Relaxed crystal structures

NpOSe (P4/nmm), relaxed in r2SCAN:
{"group": "P4/nmm", "origin": 2, "cell": {"a": 3.887, "c": 7.033}, "sites": [["Np", "2c", 0.25, 0.25, 0.1836], ["O", "2a", 0.75, 0.25, 0], ["Se", "2c", 0.25, 0.25, 0.6341]]}

RuBe2 (P4/nmm), relaxed in r2SCAN:
{"group": "P4/nmm", "origin": 2, "cell": {"a": 3.154, "c": 5.802}, "sites": [["Be", "2a", 0.75, 0.25, 0], ["Be", "2c", 0.25, 0.25, 0.2588], ["Ru", "2c", 0.25, 0.25, 0.6816]]}

PtBe2 (P4/nmm), relaxed in r2SCAN:
{"group": "P4/nmm", "origin": 2, "cell": {"a": 3.371, "c": 5.51}, "sites": [["Be", "2a", 0.75, 0.25, 0], ["Be", "2c", 0.25, 0.25, 0.2744], ["Pt", "2c", 0.25, 0.25, 0.6894]]}

MoSiAs (P4/nmm), relaxed in r2SCAN:
{"group": "P4/nmm", "origin": 2, "cell": {"a": 3.455, "c": 7.722}, "sites": [["Mo", "2c", 0.25, 0.25, 0.2444], ["Si", "2a", 0.75, 0.25, 0], ["As", "2c", 0.25, 0.25, 0.6142]]}

IrBe2 (P4/nmm), relaxed in r2SCAN:
{"group": "P4/nmm", "origin": 2, "cell": {"a": 3.254, "c": 5.652}, "sites": [["Be", "2a", 0.75, 0.25, 0], ["Be", "2c", 0.25, 0.25, 0.2682], ["Ir", "2c", 0.25, 0.25, 0.6914]]}

NbVAs (P4/nmm), relaxed in r2SCAN:
{"group": "P4/nmm", "origin": 2, "cell": {"a": 3.642, "c": 6.897}, "sites": [["V", "2a", 0.75, 0.25, 0], ["Nb", "2c", 0.25, 0.25, 0.3527], ["As", "2c", 0.25, 0.25, 0.7409]]}

HfVAs (P4/nmm), relaxed in r2SCAN:
{"group": "P4/nmm", "origin": 2, "cell": {"a": 3.683, "c": 7.137}, "sites": [["V", "2a", 0.75, 0.25, 0], ["Hf", "2c", 0.25, 0.25, 0.3586], ["As", "2c", 0.25, 0.25, 0.7489]]}

HfVGe (P4/nmm), relaxed in r2SCAN:
{"group": "P4/nmm", "origin": 2, "cell": {"a": 3.682, "c": 7.258}, "sites": [["V", "2a", 0.75, 0.25, 0], ["Hf", "2c", 0.25, 0.25, 0.362], ["Ge", "2c", 0.25, 0.25, 0.7512]]}
